Relaxed surfaces of HfNi4Pd (F-43m)

Miller indices refer to the conventional cell with roughly a = 6.7 Å. A slab's termination, or an adsorbate's site, needn't be the most stable one. Unless it was free, the lattice is the bulk crystal's, which may come from another functional.

A (111) slab (4 Hf, 16 Ni and 4 Pd atoms), relaxed in PBEsol with the first 8 atoms held:
24
Lattice="4.7199 0 0 -2.3599 4.0875 0 0 0 28.972" pbc="T T F"
Ni 2.36 1.363 11.829
Hf 0 2.725 12.317
Ni 1.175 0.678 13.765
Ni 3.545 0.678 13.765
Ni 2.36 2.731 13.765
Pd 0 2.725 15.208
Ni 0 0 15.683
Hf 2.36 1.363 16.171
Pd 2.36 1.363 7.689
Ni 0 2.725 7.909
Hf 0 0 8.554
Ni -1.175 2.047 9.906
Ni 1.175 2.047 9.906
Ni 0 4.082 9.906
Pd 0 0 11.371
Ni 0 1.367 17.622
Ni -1.176 3.404 17.622
Ni 1.176 3.404 17.622
Pd 2.36 1.363 19.049
Ni 0 2.725 19.545
Hf 0 0 20
Ni 2.36 0.007 21.422
Ni 1.186 2.04 21.422
Ni 3.534 2.04 21.422

A (311) slab (6 Hf, 24 Ni and 6 Pd atoms), relaxed in PBEsol with the first 12 atoms held:
36
Lattice="4.7199 0 0 -2.3599 7.827 0 0 0 26.3218" pbc="T T F"
Ni 2.36 0.718 11.525
Hf 0 4.269 12.281
Ni 2.36 2.843 12.527
Ni -1.185 6.758 12.536
Ni 1.185 6.758 12.536
Pd 0 1.423 12.784
Ni 2.36 4.987 13.538
Hf 2.36 0.712 14.294
Ni 1.175 3.2 14.548
Ni 3.545 3.2 14.548
Ni 2.36 7.112 14.54
Pd 0 5.692 14.797
Ni 0 0.024 7.658
Ni 0 2.102 8.496
Hf 2.36 3.551 8.48
Ni -1.189 6.075 8.515
Ni 1.189 6.075 8.515
Pd 2.36 0.717 8.746
Ni 0 4.278 9.452
Hf 0 0.002 10.285
Ni 1.18 2.492 10.514
Ni 3.54 2.492 10.514
Ni 0 6.388 10.508
Pd 2.36 4.995 10.786
Ni 0 1.429 15.541
Hf 2.36 4.975 16.278
Ni 0 3.584 16.558
Ni -1.162 7.456 16.559
Ni 1.162 7.456 16.559
Pd 2.36 2.138 16.857
Ni 0 5.701 17.674
Hf 0 1.396 18.125
Ni 1.212 3.879 18.53
Ni 3.508 3.879 18.53
Ni 2.36 0.082 18.562
Pd 2.36 6.377 18.639

A (110) slab (5 Hf, 20 Ni and 5 Pd atoms), relaxed in PBEsol:
30
Lattice="4.7199 0 0 0 6.6749 0 0 0 26.7892" pbc="T T F"
Ni 0 2.334 7.627
Pd 2.36 1.738 8.742
Ni 1.189 4.148 8.699
Ni 3.531 4.148 8.699
Hf 0 0.035 8.849
Ni 2.36 5.883 9.744
Ni 0 2.539 9.885
Ni 1.188 0.837 11.034
Ni 3.531 0.837 11.034
Pd 0 5.01 11.039
Hf 2.36 3.354 11.056
Ni 0 2.504 12.231
Ni 2.36 5.847 12.189
Pd 2.36 1.669 13.395
Ni 1.175 4.176 13.395
Ni 3.545 4.176 13.395
Hf 0 6.669 13.395
Ni 0 2.504 14.558
Ni 2.36 5.847 14.6
Hf 2.36 3.354 15.733
Pd 0 5.01 15.75
Ni 1.188 0.837 15.755
Ni 3.531 0.837 15.755
Ni 0 2.539 16.904
Ni 2.36 5.883 17.046
Hf 0 0.035 17.941
Pd 2.36 1.738 18.047
Ni 1.189 4.148 18.091
Ni 3.531 4.148 18.091
Ni 0 2.334 19.163

A (100) slab (10 Hf, 40 Ni and 10 Pd atoms), relaxed in PBEsol:
60
Lattice="6.6749 0 0 0 6.6749 0 0 0 31.6873" pbc="T T F"
Pd 5.006 1.669 7.745
Ni 2.56 0.944 8.34
Ni 0.778 2.393 8.34
Ni 5.73 4.115 8.339
Ni 4.282 5.897 8.339
Hf 0 0 9.277
Hf 3.337 3.338 9.277
Ni 0.827 4.164 9.918
Ni 2.511 5.848 9.918
Ni 4.155 0.818 10.038
Ni 5.857 2.52 10.038
Pd 1.669 1.669 10.857
Pd 5.006 5.006 10.857
Ni 2.496 4.178 11.643
Ni 0.842 5.834 11.643
Ni 5.845 0.831 11.689
Ni 4.168 2.506 11.689
Hf 0.003 3.34 12.506
Hf 3.334 6.672 12.506
Ni 0.838 0.821 13.333
Ni 2.5 2.516 13.333
Ni 4.158 4.175 13.331
Ni 5.854 5.838 13.331
Pd 5.006 1.669 14.191
Pd 1.669 5.006 14.181
Ni 2.512 0.834 15.013
Ni 0.826 2.503 15.013
Ni 5.839 4.164 15.009
Ni 4.173 5.848 15.009
Hf 0.004 0 15.844
Hf 3.334 3.337 15.844
Ni 4.173 0.827 16.678
Ni 5.839 2.51 16.678
Ni 0.826 4.172 16.674
Ni 2.512 5.84 16.674
Pd 1.669 1.669 17.506
Pd 5.006 5.006 17.496
Ni 5.854 0.837 18.357
Ni 4.158 2.5 18.357
Ni 2.5 4.159 18.354
Ni 0.838 5.854 18.354
Hf 3.334 0.003 19.181
Hf 0.003 3.334 19.181
Ni 0.842 0.841 20.044
Ni 2.496 2.496 20.044
Ni 4.168 4.169 19.998
Ni 5.845 5.844 19.998
Pd 5.006 1.669 20.831
Pd 1.669 5.006 20.83
Ni 5.857 4.155 21.649
Ni 4.155 5.857 21.649
Ni 2.511 0.827 21.769
Ni 0.827 2.51 21.769
Hf 0 0 22.411
Hf 3.337 3.337 22.411
Ni 4.282 0.778 23.348
Ni 5.73 2.56 23.348
Ni 0.778 4.282 23.348
Ni 2.56 5.73 23.348
Pd 5.006 5.006 23.942

A (211) slab (8 Hf, 32 Ni and 8 Pd atoms), relaxed in PBEsol with the first 18 atoms held:
48
Lattice="4.7199 0 0 0 11.5613 0 0 0 25.2279" pbc="T T F"
Ni 1.175 10.114 10.915
Ni 3.545 10.114 10.915
Pd 0 0.963 11.594
Ni 2.36 2.406 11.588
Hf 0 3.854 11.594
Ni 0 8.196 11.594
Ni 1.185 6.26 12.278
Ni 3.535 6.26 12.278
Hf 2.36 0 12.956
Ni 2.36 4.342 12.956
Pd 2.36 8.671 12.956
Ni 0 10.114 12.95
Ni 1.175 2.406 13.64
Ni 3.545 2.406 13.64
Ni 0 0.488 14.319
Pd 0 4.817 14.319
Ni 2.36 6.26 14.313
Hf 0 7.708 14.319
Ni 0 2.275 7.484
Pd 2.36 1.046 7.697
Hf 2.36 3.846 7.749
Ni 2.36 8.205 7.678
Ni 1.188 6.297 8.201
Ni 3.532 6.297 8.201
Ni 0 4.342 8.777
Ni 2.36 10.151 8.82
Pd 0 8.683 8.885
Hf 0 11.546 8.956
Ni 1.169 2.43 9.562
Ni 3.551 2.43 9.562
Ni 0 6.24 10.218
Hf 2.36 7.72 10.246
Ni 2.36 0.492 10.254
Pd 2.36 4.829 10.255
Ni 1.198 10.094 14.994
Ni 3.522 10.094 14.994
Pd 2.36 0.927 15.694
Ni 0 2.408 15.665
Hf 2.36 3.838 15.663
Ni 2.36 8.173 15.78
Ni 1.158 6.232 16.347
Ni 3.562 6.232 16.347
Hf 0 11.549 16.847
Pd 0 8.684 16.867
Ni 0 4.276 17.019
Ni 2.36 10.182 17.048
Ni 1.199 2.313 17.64
Ni 3.521 2.313 17.64

A (331) slab (7 Hf, 28 Ni and 7 Pd atoms), relaxed in PBEsol with the first 14 atoms held:
42
Lattice="4.7199 0 0 2.3599 10.2867 0 0 0 25.1459" pbc="T T F"
Ni 4.72 3.253 10.758
Hf 4.72 7.58 10.945
Ni 2.36 0.002 11.514
Ni 3.545 5.14 11.521
Ni 5.895 5.14 11.521
Pd 2.36 2.707 12.094
Ni 2.36 7.043 12.29
Hf 4.72 1.083 12.477
Ni 4.72 3.792 13.045
Ni 3.535 8.93 13.052
Ni 5.905 8.93 13.052
Pd 4.72 6.497 13.625
Ni 2.36 0.546 13.821
Hf 2.36 4.873 14.008
Pd 2.36 1.636 7.731
Ni 2.36 5.772 7.828
Hf 4.72 0.021 8.128
Ni 4.72 2.78 8.391
Ni 3.549 7.797 8.47
Ni 5.891 7.797 8.47
Pd 4.72 5.44 9.039
Ni 4.72 9.716 9.144
Hf 2.36 3.789 9.482
Ni 1.175 1.352 9.996
Ni 3.545 1.352 9.996
Ni 2.36 6.504 9.994
Pd 2.36 9.196 10.587
Ni 1.19 2.441 14.564
Ni 3.53 2.441 14.564
Ni 2.36 7.554 14.599
Pd 2.36 10.282 15.108
Ni 4.72 4.367 15.324
Hf 4.72 8.658 15.523
Ni 2.36 1.146 16.164
Ni 3.535 6.21 16.172
Ni 5.905 6.21 16.172
Pd 2.36 3.812 16.6
Ni 2.36 8.168 16.832
Hf 4.72 2.154 16.867
Ni 4.72 4.642 17.577
Ni 3.55 10.031 17.554
Ni 5.89 10.031 17.554
